Relaxed crystal structures

CoMn2O6 (P-31m), relaxed in r2SCAN+U+rVV10:
{"group": "P-31m", "cell": {"a": 4.924, "c": 4.412}, "sites": [["Co", "1a", 0, 0, 0], ["Mn", "2c", "1/3", "2/3", 0], ["O", "6k", 0.3308, 0, 0.2142]]}

Co3Mn4O14 (Cc), relaxed in r2SCAN+U+rVV10:
{"group": "Cc", "cell": {"a": 12.991, "b": 7.502, "c": 9.17, "beta": 91.79}, "sites": [["Co", "4a", 0, 0.0435, 0], ["Co", "4a", 0.1417, 0.2415, 0.5004], ["Co", "4a", 0.2131, 0.1136, 0.0003], ["Mn", "4a", 0.0711, 0.3995, 0.9998], ["Mn", "4a", 0.2849, 0.4715, 0.0002], ["Mn", "4a", 0.3555, 0.171, 0.4992], ["Mn", "4a", 0.4281, 0.1871, 0.9998], ["O", "4a", 0.0266, 0.1679, 0.6019], ["O", "4a", 0.0458, 0.3841, 0.3963], ["O", "4a", 0.0969, 0.1834, 0.102], ["O", "4a", 0.1156, 0.0275, 0.3995], ["O", "4a", 0.168, 0.4567, 0.6038], ["O", "4a", 0.1879, 0.3253, 0.8966], ["O", "4a", 0.2377, 0.0993, 0.6025], ["O", "4a", 0.2567, 0.3137, 0.3966], ["O", "4a", 0.311, 0.256, 0.1034], ["O", "4a", 0.3294, 0.0444, 0.896], ["O", "4a", 0.3833, 0.3854, 0.6018], ["O", "4a", 0.4034, 0.4029, 0.898], ["O", "4a", 0.4538, 0.028, 0.6038], ["O", "4a", 0.4729, 0.2443, 0.3968]]}

Co4Mn9O26 (P3c1), relaxed in r2SCAN+U+rVV10:
{"group": "P3c1", "cell": {"a": 10.248, "c": 9.196}, "sites": [["Co", "2a", 0, 0, 0.25], ["Co", "6d", 0.307, 0.077, 0.2496], ["Mn", "6d", 0.6945, 0.9236, 0.2504], ["Mn", "6d", 0.6155, 0.154, 0.2497], ["Mn", "6d", 0.3846, 0.8468, 0.2504], ["O", "2c", "2/3", "1/3", 0.3538], ["O", "2b", "1/3", "2/3", 0.1468], ["O", "6d", 0.9731, 0.4082, 0.3523], ["O", "6d", 0.3577, 0.2541, 0.3528], ["O", "6d", 0.2817, 0.4864, 0.354], ["O", "6d", 0.0492, 0.1771, 0.3515], ["O", "6d", 0.0262, 0.5907, 0.1473], ["O", "6d", 0.6431, 0.7435, 0.1471], ["O", "6d", 0.7181, 0.5137, 0.1465], ["O", "6d", 0.9474, 0.822, 0.1485]]}

Co4Mn9O26 (C2/c), relaxed in r2SCAN+U+rVV10:
{"group": "C2/c", "cell": {"a": 17.747, "b": 10.248, "c": 9.416, "beta": 77.34}, "sites": [["Mn", "4a", 0, 0, 0], ["Co", "8f", 0.1541, 0.9223, 0.0002], ["Co", "8f", 0.3068, 0.8448, 0.0005], ["Mn", "8f", 0.4606, 0.7689, -0.0004], ["Mn", "8f", 0.6154, 0.6916, -0.0006], ["Mn", "8f", 0.7688, 0.6141, 0.0002], ["Mn", "8f", 0.9227, 0.5381, 0.0002], ["O", "8f", 0.3207, -0.0028, 0.1024], ["O", "8f", 0.4751, 0.923, 0.1037], ["O", "8f", 0.6293, 0.8464, 0.1035], ["O", "8f", 0.7825, 0.7691, 0.1038], ["O", "8f", 0.9369, 0.6926, 0.1038], ["O", "8f", 0.0925, 0.6159, 0.1018], ["O", "8f", 0.2454, 0.5416, 0.1009], ["O", "8f", 0.3978, 0.4623, 0.1035], ["O", "8f", 0.5532, 0.3852, 0.1036], ["O", "8f", 0.7062, 0.3072, 0.1006], ["O", "8f", 0.8584, 0.2299, 0.1018], ["O", "8f", 0.0133, 0.154, 0.1025], ["O", "8f", 0.1671, 0.0752, 0.1032]]}

Co3Mn4O14 (C2), relaxed in r2SCAN+U+rVV10:
{"group": "C2", "cell": {"a": 12.992, "b": 7.501, "c": 9.288, "beta": 99.4}, "sites": [["Co", "4c", 0.1025, 0, 0.2496], ["Co", "4c", 0.174, 0.3551, 0.2497], ["Co", "4c", 0.1844, 0.57, 0.7498], ["Mn", "4c", 0.0308, 0.6417, 0.251], ["Mn", "4c", 0.0403, 0.2849, 0.7511], ["Mn", "4c", 0.1125, 0.9263, 0.7505], ["Mn", "4c", 0.2445, 0.7138, 0.2498], ["O", "4c", 0.02, 0.858, 0.3529], ["O", "4c", 0.028, 0.0691, 0.8535], ["O", "4c", 0.0445, 0.4274, 0.1467], ["O", "4c", 0.0535, 0.4987, 0.6463], ["O", "4c", 0.0919, 0.2128, 0.3506], ["O", "4c", 0.1016, 0.7102, 0.8528], ["O", "4c", 0.1132, 0.788, 0.1476], ["O", "4c", 0.1238, 0.1414, 0.647], ["O", "4c", 0.1623, 0.5691, 0.3539], ["O", "4c", 0.1721, 0.3577, 0.8539], ["O", "4c", 0.1853, 0.1412, 0.1486], ["O", "4c", 0.1965, 0.7822, 0.6474], ["O", "4c", 0.2321, 0.9304, 0.3518], ["O", "4c", 0.2442, 0.9981, 0.8539]]}

Co4Mn9O26 (P321), relaxed in r2SCAN+U+rVV10:
{"group": "P321", "cell": {"a": 10.248, "c": 9.198}, "sites": [["Co", "2c", 0, 0, 0.2489], ["Co", "6g", 0.307, 0.077, 0.2491], ["Mn", "6g", 0.6945, 0.9235, 0.25], ["Mn", "6g", 0.6155, 0.154, 0.2494], ["Mn", "6g", 0.3847, 0.8468, 0.2501], ["O", "2d", "2/3", "1/3", 0.3532], ["O", "2d", "1/3", "2/3", 0.1463], ["O", "6g", 0.9731, 0.4083, 0.352], ["O", "6g", 0.3577, 0.2541, 0.3525], ["O", "6g", 0.2817, 0.4865, 0.3536], ["O", "6g", 0.049, 0.1768, 0.3507], ["O", "6g", 0.0262, 0.5908, 0.147], ["O", "6g", 0.6431, 0.7434, 0.1468], ["O", "6g", 0.7181, 0.5138, 0.1461], ["O", "6g", 0.9473, 0.8218, 0.1477]]}

CoMnO4 (Pmm2), relaxed in r2SCAN+U+rVV10:
{"group": "Pmm2", "cell": {"a": 3.735, "b": 2.799, "c": 5.611}, "sites": [["Co", "1a", 0, 0, 0.6527], ["Mn", "1d", 0.5, 0.5, 0.3318], ["O", "1b", 0, 0.5, 0.8574], ["O", "1b", 0, 0.5, 0.4139], ["O", "1c", 0.5, 0, 0.583], ["O", "1c", 0.5, 0, 0.1349]]}

Co3Mn4O14 (Cc), relaxed in r2SCAN+U:
{"group": "Cc", "cell": {"a": 13.025, "b": 7.519, "c": 9.696, "beta": 89.18}, "sites": [["Co", "4a", 0, 0.0819, 0], ["Co", "4a", 0.1418, 0.2026, 0.5], ["Co", "4a", 0.2133, 0.1523, 0.0002], ["Mn", "4a", 0.071, 0.4382, 0.9996], ["Mn", "4a", 0.285, 0.5107, 0.0001], ["Mn", "4a", 0.3558, 0.1325, 0.4996], ["Mn", "4a", 0.428, 0.226, 0.9998], ["O", "4a", 0.0234, 0.1302, 0.596], ["O", "4a", 0.049, 0.3454, 0.4028], ["O", "4a", 0.0941, 0.2219, 0.0966], ["O", "4a", 0.1195, -0.0097, 0.4051], ["O", "4a", 0.1644, 0.4163, 0.5967], ["O", "4a", 0.1913, 0.3648, 0.9026], ["O", "4a", 0.2345, 0.0606, 0.596], ["O", "4a", 0.2602, 0.2742, 0.4031], ["O", "4a", 0.3075, 0.2958, 0.0977], ["O", "4a", 0.3327, 0.0832, 0.9021], ["O", "4a", 0.3799, 0.3463, 0.5975], ["O", "4a", 0.4063, 0.4415, 0.9024], ["O", "4a", 0.4505, -0.0105, 0.5979], ["O", "4a", 0.4765, 0.2057, 0.4019]]}

Co3Mn4O14 (P42/mnm), relaxed in r2SCAN+U+rVV10:
{"group": "P4_2/mnm", "cell": {"a": 4.307, "c": 20.103}, "sites": [["Co", "2a", 0, 0, 0], ["Mn", "4e", 0, 0, 0.1431], ["Co", "4e", 0, 0, 0.2852], ["Mn", "4e", 0, 0, 0.4281], ["O", "4f", 0.3004, 0.3004, 0], ["O", "8j", 0.3065, 0.3065, 0.1432], ["O", "8j", 0.3007, 0.3007, 0.2855], ["O", "8j", 0.3066, 0.3066, 0.4283]]}

Co3Mn4O14 (R3), relaxed in r2SCAN+U+rVV10:
{"group": "R3", "cell": {"a": 7.512, "c": 13.188}, "sites": [["Mn", "3a", 0, 0, 0], ["Co", "9b", 0.43, 0.1438, -0.0004], ["Mn", "9b", 0.5723, 0.8583, -0.0004], ["O", "3a", 0, 0, 0.736], ["O", "3a", 0, 0, 0.2609], ["O", "9b", 0.093, 0.4741, 0.071], ["O", "9b", 0.2408, 0.1901, 0.0713], ["O", "9b", 0.9012, 0.5212, 0.9289], ["O", "9b", 0.7619, 0.808, 0.9283]]}
